Relaxed crystal structures

Sc15In16ZrS48 (P1), relaxed in HSE06+D3:
{"group": "P1", "cell": {"a": 12.585, "b": 12.598, "c": 13.1, "alpha": 70.05, "beta": 109.85, "gamma": 85.04}, "sites": [["Zr", "1a", 0.4578, 0.2081, 0.1232], ["Sc", "1a", 0.4811, 0.8555, 0.0616], ["Sc", "1a", 0.0811, 0.5817, 0.2498], ["Sc", "1a", 0.1064, 0.2327, 0.187], ["Sc", "1a", 0.7043, 0.9573, 0.3727], ["Sc", "1a", 0.7314, 0.6066, 0.3127], ["Sc", "1a", 0.3308, 0.3313, 0.4996], ["Sc", "1a", 0.3571, 0.9814, 0.4378], ["Sc", "1a", 0.9564, 0.7064, 0.625], ["Sc", "1a", 0.9816, 0.3567, 0.5627], ["Sc", "1a", 0.5809, 0.0804, 0.7491], ["Sc", "1a", 0.6065, 0.7312, 0.6872], ["Sc", "1a", 0.208, 0.4541, 0.8761], ["Sc", "1a", 0.2308, 0.1054, 0.8114], ["Sc", "1a", 0.8314, 0.831, 0.9994], ["Sc", "1a", 0.8566, 0.4816, 0.9372], ["In", "1a", 0.3515, 0.8664, 0.7728], ["In", "1a", 0.6972, 0.0838, 0.0853], ["In", "1a", 0.9768, 0.2417, 0.8979], ["In", "1a", 0.3233, 0.4654, 0.2126], ["In", "1a", 0.6024, 0.6171, 0.0229], ["In", "1a", 0.945, 0.835, 0.3359], ["In", "1a", 0.2249, 0.9898, 0.1478], ["In", "1a", 0.5731, 0.2147, 0.4619], ["In", "1a", 0.8522, 0.3673, 0.2733], ["In", "1a", 0.1949, 0.5855, 0.5858], ["In", "1a", 0.4766, 0.7417, 0.3979], ["In", "1a", 0.8208, 0.9604, 0.7098], ["In", "1a", 0.1014, 0.1169, 0.5226], ["In", "1a", 0.4451, 0.3361, 0.8336], ["In", "1a", 0.7272, 0.4922, 0.6479], ["In", "1a", 0.0711, 0.7104, 0.96], ["S", "1a", 0.601, 0.2853, 0.0278], ["S", "1a", 0.4026, 0.7133, 0.9672], ["S", "1a", 0.4431, 0.0101, 0.8507], ["S", "1a", 0.553, 0.9928, 0.163], ["S", "1a", 0.27, 0.9402, 0.0048], ["S", "1a", 0.7478, 0.0428, 0.9412], ["S", "1a", 0.222, 0.6635, 0.1548], ["S", "1a", 0.0269, 0.0897, 0.0928], ["S", "1a", 0.0683, 0.3853, 0.976], ["S", "1a", 0.1784, 0.3705, 0.288], ["S", "1a", 0.8951, 0.3154, 0.1303], ["S", "1a", 0.3705, 0.4193, 0.0687], ["S", "1a", 0.8485, 0.0349, 0.2797], ["S", "1a", 0.6526, 0.4642, 0.2174], ["S", "1a", 0.6934, 0.7606, 0.1011], ["S", "1a", 0.8016, 0.7437, 0.4144], ["S", "1a", 0.5195, 0.69, 0.2548], ["S", "1a", 0.9967, 0.7932, 0.1924], ["S", "1a", 0.4744, 0.4127, 0.4078], ["S", "1a", 0.2774, 0.8388, 0.3434], ["S", "1a", 0.3181, 0.1345, 0.2246], ["S", "1a", 0.4279, 0.1205, 0.5372], ["S", "1a", 0.1456, 0.0661, 0.3797], ["S", "1a", 0.6231, 0.1674, 0.3202], ["S", "1a", 0.0985, 0.7851, 0.5297], ["S", "1a", 0.9025, 0.2144, 0.4676], ["S", "1a", 0.9432, 0.5109, 0.3513], ["S", "1a", 0.0514, 0.4944, 0.6639], ["S", "1a", 0.7697, 0.4398, 0.5051], ["S", "1a", 0.247, 0.5426, 0.4429], ["S", "1a", 0.7251, 0.1594, 0.6575], ["S", "1a", 0.5277, 0.589, 0.5926], ["S", "1a", 0.5679, 0.8855, 0.4758], ["S", "1a", 0.6769, 0.8689, 0.7885], ["S", "1a", 0.3948, 0.8152, 0.6297], ["S", "1a", 0.8716, 0.9178, 0.5664], ["S", "1a", 0.3489, 0.5348, 0.7798], ["S", "1a", 0.152, 0.9634, 0.7168], ["S", "1a", 0.1932, 0.2604, 0.601], ["S", "1a", 0.3009, 0.2445, 0.9112], ["S", "1a", 0.0198, 0.1899, 0.755], ["S", "1a", 0.498, 0.2921, 0.6922], ["S", "1a", 0.9735, 0.9096, 0.9044], ["S", "1a", 0.7776, 0.3394, 0.8425], ["S", "1a", 0.8183, 0.6357, 0.7263], ["S", "1a", 0.9272, 0.6191, 0.0388], ["S", "1a", 0.6448, 0.5648, 0.88], ["S", "1a", 0.1229, 0.6667, 0.8177]]}

Sc15In16VS48 (P1), relaxed in HSE06+D3:
{"group": "P1", "cell": {"a": 12.556, "b": 12.562, "c": 13.067, "alpha": 70.11, "beta": 109.85, "gamma": 85.07}, "sites": [["V", "1a", 0.4557, 0.2057, 0.1247], ["Sc", "1a", 0.4807, 0.8578, 0.0625], ["Sc", "1a", 0.0818, 0.5813, 0.2497], ["Sc", "1a", 0.1082, 0.2318, 0.1863], ["Sc", "1a", 0.7038, 0.9578, 0.3721], ["Sc", "1a", 0.7315, 0.6065, 0.3124], ["Sc", "1a", 0.3316, 0.3319, 0.5], ["Sc", "1a", 0.3575, 0.9826, 0.4354], ["Sc", "1a", 0.9562, 0.7064, 0.6248], ["Sc", "1a", 0.9813, 0.3564, 0.5622], ["Sc", "1a", 0.5812, 0.0815, 0.7491], ["Sc", "1a", 0.6058, 0.731, 0.6877], ["Sc", "1a", 0.208, 0.4537, 0.8765], ["Sc", "1a", 0.2321, 0.1066, 0.8136], ["Sc", "1a", 0.8313, 0.8318, 0.9998], ["Sc", "1a", 0.8559, 0.4813, 0.9376], ["In", "1a", 0.3514, 0.8663, 0.7728], ["In", "1a", 0.6931, 0.085, 0.0846], ["In", "1a", 0.9763, 0.2414, 0.8982], ["In", "1a", 0.3211, 0.4579, 0.2102], ["In", "1a", 0.6017, 0.6173, 0.0231], ["In", "1a", 0.946, 0.8362, 0.3351], ["In", "1a", 0.2292, 0.9939, 0.1472], ["In", "1a", 0.5689, 0.2105, 0.4577], ["In", "1a", 0.852, 0.3669, 0.2722], ["In", "1a", 0.196, 0.5859, 0.5856], ["In", "1a", 0.4763, 0.7416, 0.398], ["In", "1a", 0.8205, 0.9604, 0.7097], ["In", "1a", 0.1029, 0.1172, 0.5224], ["In", "1a", 0.4446, 0.3334, 0.8366], ["In", "1a", 0.7264, 0.4915, 0.648], ["In", "1a", 0.0706, 0.7106, 0.96], ["S", "1a", 0.5919, 0.2814, 0.0345], ["S", "1a", 0.4021, 0.7138, 0.9681], ["S", "1a", 0.4435, 0.0106, 0.851], ["S", "1a", 0.5453, 1.0002, 0.1617], ["S", "1a", 0.2683, 0.9383, 0.0041], ["S", "1a", 0.7479, 0.044, 0.9418], ["S", "1a", 0.2249, 0.6581, 0.1543], ["S", "1a", 0.0287, 0.0885, 0.0931], ["S", "1a", 0.0679, 0.3866, 0.9756], ["S", "1a", 0.1764, 0.3687, 0.2897], ["S", "1a", 0.895, 0.3137, 0.1296], ["S", "1a", 0.3767, 0.4075, 0.072], ["S", "1a", 0.8472, 0.0355, 0.2785], ["S", "1a", 0.6525, 0.4638, 0.2176], ["S", "1a", 0.693, 0.7621, 0.1014], ["S", "1a", 0.8012, 0.745, 0.4131], ["S", "1a", 0.5196, 0.6903, 0.2547], ["S", "1a", 0.9986, 0.7933, 0.192], ["S", "1a", 0.4738, 0.4102, 0.4047], ["S", "1a", 0.2771, 0.8402, 0.3413], ["S", "1a", 0.322, 0.1377, 0.2231], ["S", "1a", 0.4258, 0.1195, 0.5387], ["S", "1a", 0.1455, 0.0652, 0.3787], ["S", "1a", 0.6135, 0.1705, 0.3088], ["S", "1a", 0.0987, 0.7856, 0.53], ["S", "1a", 0.9026, 0.2136, 0.4668], ["S", "1a", 0.9435, 0.5109, 0.3511], ["S", "1a", 0.0524, 0.4936, 0.6645], ["S", "1a", 0.7694, 0.4396, 0.5048], ["S", "1a", 0.2483, 0.5439, 0.4421], ["S", "1a", 0.7227, 0.1603, 0.6521], ["S", "1a", 0.5268, 0.5886, 0.5927], ["S", "1a", 0.5691, 0.8854, 0.4768], ["S", "1a", 0.6766, 0.869, 0.7891], ["S", "1a", 0.394, 0.8156, 0.6286], ["S", "1a", 0.8714, 0.9189, 0.5653], ["S", "1a", 0.349, 0.5338, 0.7808], ["S", "1a", 0.1523, 0.9647, 0.7172], ["S", "1a", 0.194, 0.2612, 0.6023], ["S", "1a", 0.3054, 0.24, 0.9221], ["S", "1a", 0.0198, 0.1899, 0.755], ["S", "1a", 0.4983, 0.2932, 0.693], ["S", "1a", 0.9736, 0.9104, 0.9042], ["S", "1a", 0.7767, 0.3386, 0.8428], ["S", "1a", 0.8181, 0.6358, 0.7263], ["S", "1a", 0.9263, 0.6194, 0.0389], ["S", "1a", 0.6438, 0.5638, 0.8803], ["S", "1a", 0.1238, 0.6665, 0.8179]]}

HoSc15In16S48 (P1), relaxed in HSE06+D3:
{"group": "P1", "cell": {"a": 12.628, "b": 12.613, "c": 13.131, "alpha": 70.09, "beta": 110.01, "gamma": 84.98}, "sites": [["Ho", "1a", 0.4569, 0.2068, 0.1247], ["Sc", "1a", 0.4825, 0.8555, 0.0622], ["Sc", "1a", 0.0803, 0.5809, 0.2498], ["Sc", "1a", 0.1047, 0.2308, 0.1881], ["Sc", "1a", 0.7089, 0.9536, 0.3778], ["Sc", "1a", 0.7313, 0.6061, 0.3119], ["Sc", "1a", 0.3303, 0.3302, 0.4993], ["Sc", "1a", 0.3553, 0.9801, 0.4388], ["Sc", "1a", 0.956, 0.7058, 0.6247], ["Sc", "1a", 0.9816, 0.3565, 0.562], ["Sc", "1a", 0.581, 0.0805, 0.7503], ["Sc", "1a", 0.6071, 0.7317, 0.6867], ["Sc", "1a", 0.2037, 0.459, 0.8722], ["Sc", "1a", 0.2312, 0.1066, 0.8112], ["Sc", "1a", 0.8309, 0.8301, 0.9995], ["Sc", "1a", 0.857, 0.4815, 0.9367], ["In", "1a", 0.352, 0.8673, 0.7728], ["In", "1a", 0.6996, 0.0858, 0.0859], ["In", "1a", 0.9769, 0.2419, 0.8974], ["In", "1a", 0.3195, 0.4633, 0.2105], ["In", "1a", 0.6014, 0.6162, 0.0223], ["In", "1a", 0.9459, 0.8357, 0.3358], ["In", "1a", 0.2231, 0.9889, 0.149], ["In", "1a", 0.5716, 0.2107, 0.4629], ["In", "1a", 0.8511, 0.3664, 0.2732], ["In", "1a", 0.1957, 0.5865, 0.5849], ["In", "1a", 0.4767, 0.7416, 0.3975], ["In", "1a", 0.8213, 0.9617, 0.7109], ["In", "1a", 0.1004, 0.116, 0.5234], ["In", "1a", 0.4464, 0.3389, 0.8323], ["In", "1a", 0.7267, 0.4918, 0.6473], ["In", "1a", 0.0712, 0.7113, 0.9608], ["S", "1a", 0.6045, 0.2874, 0.0239], ["S", "1a", 0.4028, 0.7146, 0.9669], ["S", "1a", 0.4431, 0.0106, 0.8511], ["S", "1a", 0.5604, 0.9882, 0.1659], ["S", "1a", 0.2724, 0.9431, 0.0066], ["S", "1a", 0.7475, 0.0409, 0.9427], ["S", "1a", 0.2221, 0.662, 0.1559], ["S", "1a", 0.0253, 0.0895, 0.0917], ["S", "1a", 0.0685, 0.3844, 0.9762], ["S", "1a", 0.1768, 0.37, 0.2875], ["S", "1a", 0.8946, 0.3166, 0.1299], ["S", "1a", 0.3673, 0.4281, 0.0627], ["S", "1a", 0.85, 0.0348, 0.2816], ["S", "1a", 0.652, 0.4639, 0.217], ["S", "1a", 0.6935, 0.7588, 0.1006], ["S", "1a", 0.8033, 0.7433, 0.414], ["S", "1a", 0.5203, 0.6901, 0.2551], ["S", "1a", 0.996, 0.7919, 0.1929], ["S", "1a", 0.4727, 0.4098, 0.405], ["S", "1a", 0.2774, 0.8371, 0.3441], ["S", "1a", 0.3137, 0.1328, 0.229], ["S", "1a", 0.4276, 0.1188, 0.5387], ["S", "1a", 0.1444, 0.065, 0.3813], ["S", "1a", 0.6312, 0.1639, 0.327], ["S", "1a", 0.0983, 0.7851, 0.5302], ["S", "1a", 0.9022, 0.2144, 0.4679], ["S", "1a", 0.9425, 0.5101, 0.3506], ["S", "1a", 0.0515, 0.4955, 0.6619], ["S", "1a", 0.7704, 0.4405, 0.5049], ["S", "1a", 0.2462, 0.5412, 0.443], ["S", "1a", 0.7239, 0.1601, 0.6574], ["S", "1a", 0.5279, 0.5892, 0.5922], ["S", "1a", 0.5672, 0.8854, 0.4749], ["S", "1a", 0.6777, 0.8697, 0.7876], ["S", "1a", 0.3961, 0.8146, 0.6315], ["S", "1a", 0.8737, 0.9163, 0.5699], ["S", "1a", 0.348, 0.5369, 0.7791], ["S", "1a", 0.1529, 0.9635, 0.7181], ["S", "1a", 0.1924, 0.2598, 0.5997], ["S", "1a", 0.2985, 0.2503, 0.9038], ["S", "1a", 0.0203, 0.1905, 0.7549], ["S", "1a", 0.4968, 0.2922, 0.6911], ["S", "1a", 0.9736, 0.9099, 0.9059], ["S", "1a", 0.7781, 0.3394, 0.8418], ["S", "1a", 0.8181, 0.6351, 0.7254], ["S", "1a", 0.928, 0.6192, 0.0379], ["S", "1a", 0.6461, 0.5664, 0.8797], ["S", "1a", 0.1209, 0.6691, 0.8168]]}

LaSc15In16S48 (P1), relaxed in HSE06+D3:
{"group": "P1", "cell": {"a": 12.67, "b": 12.623, "c": 13.154, "alpha": 70.26, "beta": 110.07, "gamma": 85.04}, "sites": [["La", "1a", 0.4542, 0.2037, 0.1232], ["Sc", "1a", 0.4846, 0.8549, 0.0631], ["Sc", "1a", 0.0794, 0.5808, 0.2503], ["Sc", "1a", 0.1016, 0.2301, 0.19], ["Sc", "1a", 0.7127, 0.9506, 0.3824], ["Sc", "1a", 0.7309, 0.6058, 0.3119], ["Sc", "1a", 0.329, 0.3292, 0.4988], ["Sc", "1a", 0.3532, 0.9783, 0.4418], ["Sc", "1a", 0.9559, 0.706, 0.6251], ["Sc", "1a", 0.9815, 0.3569, 0.5619], ["Sc", "1a", 0.5808, 0.0806, 0.7511], ["Sc", "1a", 0.6078, 0.7321, 0.6865], ["Sc", "1a", 0.2002, 0.4635, 0.8691], ["Sc", "1a", 0.2309, 0.1082, 0.81], ["Sc", "1a", 0.8307, 0.8294, 0.9997], ["Sc", "1a", 0.8574, 0.4817, 0.9362], ["In", "1a", 0.3525, 0.8681, 0.7738], ["In", "1a", 0.7057, 0.0864, 0.0873], ["In", "1a", 0.9776, 0.2424, 0.897], ["In", "1a", 0.3175, 0.4649, 0.2099], ["In", "1a", 0.6009, 0.6151, 0.022], ["In", "1a", 0.9461, 0.8357, 0.3368], ["In", "1a", 0.2174, 0.9847, 0.1521], ["In", "1a", 0.5717, 0.2096, 0.4652], ["In", "1a", 0.85, 0.366, 0.2738], ["In", "1a", 0.1955, 0.5874, 0.5847], ["In", "1a", 0.477, 0.7416, 0.3975], ["In", "1a", 0.822, 0.9628, 0.7123], ["In", "1a", 0.0979, 0.1145, 0.5247], ["In", "1a", 0.4476, 0.3443, 0.8281], ["In", "1a", 0.7272, 0.4922, 0.6468], ["In", "1a", 0.0713, 0.7115, 0.9616], ["S", "1a", 0.6093, 0.2888, 0.0179], ["S", "1a", 0.4035, 0.7156, 0.9671], ["S", "1a", 0.4433, 0.0114, 0.852], ["S", "1a", 0.5745, 0.9786, 0.1711], ["S", "1a", 0.2779, 0.9506, 0.0104], ["S", "1a", 0.7481, 0.0395, 0.9427], ["S", "1a", 0.2207, 0.6633, 0.1568], ["S", "1a", 0.0218, 0.0903, 0.0903], ["S", "1a", 0.0691, 0.3834, 0.9774], ["S", "1a", 0.1756, 0.3708, 0.2866], ["S", "1a", 0.8928, 0.3179, 0.1294], ["S", "1a", 0.3615, 0.4374, 0.0574], ["S", "1a", 0.8526, 0.0347, 0.2844], ["S", "1a", 0.6512, 0.4634, 0.2164], ["S", "1a", 0.6942, 0.7564, 0.1006], ["S", "1a", 0.805, 0.7417, 0.4157], ["S", "1a", 0.5204, 0.6899, 0.2552], ["S", "1a", 0.9948, 0.7916, 0.1937], ["S", "1a", 0.4711, 0.4085, 0.4041], ["S", "1a", 0.2776, 0.8337, 0.347], ["S", "1a", 0.307, 0.1295, 0.2344], ["S", "1a", 0.4277, 0.1178, 0.54], ["S", "1a", 0.1428, 0.0642, 0.3833], ["S", "1a", 0.6383, 0.1592, 0.3354], ["S", "1a", 0.0981, 0.7853, 0.5307], ["S", "1a", 0.9012, 0.215, 0.4684], ["S", "1a", 0.9415, 0.5098, 0.3503], ["S", "1a", 0.0501, 0.4976, 0.6601], ["S", "1a", 0.7704, 0.4407, 0.5045], ["S", "1a", 0.245, 0.5398, 0.4436], ["S", "1a", 0.7236, 0.1602, 0.6592], ["S", "1a", 0.5289, 0.5894, 0.5918], ["S", "1a", 0.566, 0.8859, 0.4744], ["S", "1a", 0.6782, 0.8702, 0.7874], ["S", "1a", 0.3974, 0.8134, 0.634], ["S", "1a", 0.876, 0.9156, 0.573], ["S", "1a", 0.3473, 0.5402, 0.7779], ["S", "1a", 0.1538, 0.9631, 0.72], ["S", "1a", 0.1907, 0.2593, 0.5979], ["S", "1a", 0.2922, 0.2611, 0.8883], ["S", "1a", 0.0203, 0.1908, 0.7545], ["S", "1a", 0.4962, 0.2927, 0.6888], ["S", "1a", 0.974, 0.9096, 0.9074], ["S", "1a", 0.7792, 0.3399, 0.8407], ["S", "1a", 0.8182, 0.6353, 0.7256], ["S", "1a", 0.9285, 0.6191, 0.0379], ["S", "1a", 0.647, 0.5672, 0.8791], ["S", "1a", 0.1196, 0.6722, 0.8158]]}

Sc15In16ZrS48 (P1), relaxed in r2SCAN+rVV10:
{"group": "P1", "cell": {"a": 12.807, "b": 12.823, "c": 13.258, "alpha": 69.96, "beta": 109.91, "gamma": 84.28}, "sites": [["Zr", "1a", 0.4554, 0.2081, 0.1229], ["Sc", "1a", 0.4818, 0.8566, 0.0617], ["Sc", "1a", 0.08, 0.581, 0.2499], ["Sc", "1a", 0.1072, 0.2342, 0.1871], ["Sc", "1a", 0.7025, 0.9564, 0.3724], ["Sc", "1a", 0.7323, 0.6077, 0.3128], ["Sc", "1a", 0.3297, 0.3306, 0.4996], ["Sc", "1a", 0.3579, 0.9821, 0.4382], ["Sc", "1a", 0.9555, 0.7053, 0.6255], ["Sc", "1a", 0.9823, 0.3577, 0.5628], ["Sc", "1a", 0.58, 0.0792, 0.7491], ["Sc", "1a", 0.6074, 0.7321, 0.6875], ["Sc", "1a", 0.2076, 0.4522, 0.8764], ["Sc", "1a", 0.2312, 0.1059, 0.811], ["Sc", "1a", 0.8305, 0.83, 0.9995], ["Sc", "1a", 0.8576, 0.4826, 0.9374], ["In", "1a", 0.352, 0.8674, 0.7728], ["In", "1a", 0.6966, 0.083, 0.0851], ["In", "1a", 0.9775, 0.243, 0.8981], ["In", "1a", 0.3221, 0.4658, 0.2129], ["In", "1a", 0.6033, 0.6186, 0.023], ["In", "1a", 0.9433, 0.834, 0.3361], ["In", "1a", 0.2256, 0.991, 0.1478], ["In", "1a", 0.5713, 0.2141, 0.4614], ["In", "1a", 0.853, 0.3689, 0.2734], ["In", "1a", 0.1935, 0.5847, 0.5858], ["In", "1a", 0.4772, 0.7429, 0.398], ["In", "1a", 0.8194, 0.9595, 0.7095], ["In", "1a", 0.1021, 0.1182, 0.5225], ["In", "1a", 0.4437, 0.3351, 0.8338], ["In", "1a", 0.7278, 0.4932, 0.648], ["In", "1a", 0.0697, 0.7097, 0.96], ["S", "1a", 0.5983, 0.2829, 0.0283], ["S", "1a", 0.4043, 0.7152, 0.9674], ["S", "1a", 0.4423, 0.0089, 0.8492], ["S", "1a", 0.5532, 0.9945, 0.1608], ["S", "1a", 0.2723, 0.943, 0.0056], ["S", "1a", 0.745, 0.0402, 0.9417], ["S", "1a", 0.2193, 0.6628, 0.1548], ["S", "1a", 0.0289, 0.0918, 0.0931], ["S", "1a", 0.0678, 0.3843, 0.9749], ["S", "1a", 0.1794, 0.3714, 0.2869], ["S", "1a", 0.8975, 0.3183, 0.1313], ["S", "1a", 0.3674, 0.4154, 0.0706], ["S", "1a", 0.8462, 0.0329, 0.2799], ["S", "1a", 0.6543, 0.4664, 0.2173], ["S", "1a", 0.6928, 0.7599, 0.1], ["S", "1a", 0.8021, 0.7443, 0.4131], ["S", "1a", 0.5219, 0.693, 0.2558], ["S", "1a", 0.9936, 0.7909, 0.1932], ["S", "1a", 0.4727, 0.4109, 0.4086], ["S", "1a", 0.2791, 0.8409, 0.3435], ["S", "1a", 0.3177, 0.1337, 0.2233], ["S", "1a", 0.4288, 0.1211, 0.5357], ["S", "1a", 0.1481, 0.0691, 0.3805], ["S", "1a", 0.6197, 0.166, 0.3198], ["S", "1a", 0.0963, 0.7832, 0.5298], ["S", "1a", 0.9041, 0.2164, 0.4675], ["S", "1a", 0.9426, 0.5101, 0.3503], ["S", "1a", 0.0524, 0.4946, 0.6627], ["S", "1a", 0.7721, 0.4426, 0.506], ["S", "1a", 0.2441, 0.5402, 0.4439], ["S", "1a", 0.7228, 0.1575, 0.6568], ["S", "1a", 0.5294, 0.5911, 0.5928], ["S", "1a", 0.5672, 0.8846, 0.4746], ["S", "1a", 0.6778, 0.8692, 0.7873], ["S", "1a", 0.3972, 0.8179, 0.6307], ["S", "1a", 0.8683, 0.9152, 0.5669], ["S", "1a", 0.347, 0.5326, 0.78], ["S", "1a", 0.1534, 0.9652, 0.7166], ["S", "1a", 0.1926, 0.2593, 0.5999], ["S", "1a", 0.3022, 0.2436, 0.9108], ["S", "1a", 0.0221, 0.1928, 0.756], ["S", "1a", 0.495, 0.2891, 0.6935], ["S", "1a", 0.9712, 0.9078, 0.9042], ["S", "1a", 0.7794, 0.3413, 0.8427], ["S", "1a", 0.8177, 0.6346, 0.7252], ["S", "1a", 0.9281, 0.6195, 0.0377], ["S", "1a", 0.6473, 0.5677, 0.8811], ["S", "1a", 0.1201, 0.6636, 0.819]]}

YSc15In16S48 (P1), relaxed in HSE06+D3:
{"group": "P1", "cell": {"a": 12.63, "b": 12.614, "c": 13.133, "alpha": 70.1, "beta": 110.02, "gamma": 85}, "sites": [["Y", "1a", 0.4568, 0.207, 0.1248], ["Sc", "1a", 0.4826, 0.8556, 0.0623], ["Sc", "1a", 0.0802, 0.5809, 0.2499], ["Sc", "1a", 0.1045, 0.2309, 0.1883], ["Sc", "1a", 0.7091, 0.9534, 0.3781], ["Sc", "1a", 0.7313, 0.6062, 0.312], ["Sc", "1a", 0.3301, 0.3302, 0.4993], ["Sc", "1a", 0.3552, 0.9801, 0.439], ["Sc", "1a", 0.9559, 0.7058, 0.6247], ["Sc", "1a", 0.9816, 0.3566, 0.5621], ["Sc", "1a", 0.581, 0.0806, 0.7503], ["Sc", "1a", 0.6072, 0.7318, 0.6867], ["Sc", "1a", 0.2033, 0.4593, 0.872], ["Sc", "1a", 0.2312, 0.1068, 0.8112], ["Sc", "1a", 0.8309, 0.8301, 0.9995], ["Sc", "1a", 0.857, 0.4816, 0.9367], ["In", "1a", 0.352, 0.8675, 0.7729], ["In", "1a", 0.7, 0.0859, 0.086], ["In", "1a", 0.9769, 0.2419, 0.8974], ["In", "1a", 0.3194, 0.4636, 0.2105], ["In", "1a", 0.6013, 0.6161, 0.0223], ["In", "1a", 0.946, 0.8359, 0.3358], ["In", "1a", 0.2226, 0.9886, 0.1493], ["In", "1a", 0.5717, 0.2108, 0.4632], ["In", "1a", 0.851, 0.3664, 0.2733], ["In", "1a", 0.1957, 0.5867, 0.5848], ["In", "1a", 0.4766, 0.7416, 0.3975], ["In", "1a", 0.8214, 0.9619, 0.711], ["In", "1a", 0.1003, 0.116, 0.5235], ["In", "1a", 0.4465, 0.3394, 0.8319], ["In", "1a", 0.7267, 0.4918, 0.6473], ["In", "1a", 0.0713, 0.7114, 0.9608], ["S", "1a", 0.6049, 0.2876, 0.0233], ["S", "1a", 0.4028, 0.7149, 0.967], ["S", "1a", 0.4431, 0.0107, 0.8511], ["S", "1a", 0.5613, 0.9877, 0.1663], ["S", "1a", 0.2726, 0.9435, 0.0068], ["S", "1a", 0.7476, 0.0408, 0.9426], ["S", "1a", 0.2219, 0.6622, 0.156], ["S", "1a", 0.025, 0.0896, 0.0916], ["S", "1a", 0.0685, 0.3843, 0.9763], ["S", "1a", 0.1767, 0.3702, 0.2874], ["S", "1a", 0.8944, 0.3167, 0.1299], ["S", "1a", 0.3668, 0.4292, 0.0622], ["S", "1a", 0.8501, 0.0349, 0.2817], ["S", "1a", 0.6519, 0.4639, 0.217], ["S", "1a", 0.6934, 0.7587, 0.1006], ["S", "1a", 0.8034, 0.7433, 0.4141], ["S", "1a", 0.5202, 0.6902, 0.2551], ["S", "1a", 0.9959, 0.792, 0.193], ["S", "1a", 0.4726, 0.4098, 0.405], ["S", "1a", 0.2774, 0.8369, 0.3443], ["S", "1a", 0.3132, 0.1326, 0.2293], ["S", "1a", 0.4276, 0.1188, 0.5388], ["S", "1a", 0.1443, 0.0651, 0.3814], ["S", "1a", 0.632, 0.1636, 0.3278], ["S", "1a", 0.0983, 0.7852, 0.5302], ["S", "1a", 0.9022, 0.2145, 0.4681], ["S", "1a", 0.9424, 0.5101, 0.3505], ["S", "1a", 0.0515, 0.4958, 0.6618], ["S", "1a", 0.7704, 0.4406, 0.5049], ["S", "1a", 0.2461, 0.5412, 0.443], ["S", "1a", 0.7239, 0.1602, 0.6576], ["S", "1a", 0.528, 0.5893, 0.5922], ["S", "1a", 0.5671, 0.8855, 0.4749], ["S", "1a", 0.6777, 0.8698, 0.7876], ["S", "1a", 0.3961, 0.8146, 0.6316], ["S", "1a", 0.8738, 0.9163, 0.5701], ["S", "1a", 0.348, 0.5371, 0.779], ["S", "1a", 0.1529, 0.9636, 0.7182], ["S", "1a", 0.1923, 0.2598, 0.5997], ["S", "1a", 0.2981, 0.2511, 0.9028], ["S", "1a", 0.0203, 0.1906, 0.7549], ["S", "1a", 0.4967, 0.2923, 0.6908], ["S", "1a", 0.9736, 0.91, 0.906], ["S", "1a", 0.7781, 0.3395, 0.8418], ["S", "1a", 0.8181, 0.6352, 0.7255], ["S", "1a", 0.928, 0.6193, 0.0379], ["S", "1a", 0.6462, 0.5665, 0.8797], ["S", "1a", 0.1208, 0.6694, 0.8167]]}
